Relaxed structures: Fm-3m RbI(100) on I4/mmm Ba4As2O(001)

1 cell of RbI(100) on 1 of Ba4As2O(001), with [01-1] along [010]; the film is strained by −0.7% and −0.7% in the plane and +0.3% along its normal. The learned potential PET-MAD placed the film on the substrate, for up to three pairs of terminations. DFT then relaxed up to 6 Å on each side of the interface, with the rest of the substrate held and the rest of the film rigid, and the same atoms of each slab alone.

The interface (6 As, 12 Ba, 5 I, 3 O and 5 Rb atoms), relaxed in r2SCAN+rVV10:
31
Lattice="5.1361 0 0 0 5.1361 0 0 0 56" pbc="T T F"
Ba 0.001 0.014 7.284
As 2.565 2.566 8.016
O 0.003 0.004 9.848
Ba 2.565 0.003 10.259
Ba 5.133 2.574 10.263
As 2.568 2.568 12.753
Ba 0 0 13.432
Ba 2.568 2.568 16.013
As 0 0 16.692
Ba 2.568 0 19.033
Ba 0 2.568 19.033
O 2.568 2.568 19.033
As 0 0 21.374
Ba 2.568 2.568 22.053
Ba 0 0 24.634
As 2.568 2.568 25.313
Ba 0.003 2.563 27.755
Ba 2.572 5.133 27.751
O 0.004 5.129 28.023
As 2.572 2.563 30.065
Ba 0.008 5.123 30.678
Rb 2.591 2.543 33.796
I 0.024 5.111 34.18
I 2.611 2.508 37.637
Rb 0.043 5.076 37.75
Rb 2.616 2.497 41.357
I 0.048 5.065 41.357
I 2.612 2.499 45.023
Rb 0.059 5.075 45.03
Rb 2.617 2.502 48.678
I 0.048 5.069 48.7

The strained slab of Fm-3m RbI(100) alone (5 I and 5 Rb atoms), relaxed in r2SCAN+rVV10:
10
Lattice="5.1361 0 0 0 5.1361 0 0 0 28" pbc="T T F"
Rb 2.598 2.527 6.694
I 0.026 5.098 6.656
I 2.616 2.515 10.34
Rb 0.049 5.079 10.328
Rb 2.615 2.498 14.002
I 0.047 5.066 14.002
I 2.611 2.5 17.667
Rb 0.058 5.076 17.675
Rb 2.616 2.503 21.323
I 0.047 5.07 21.344
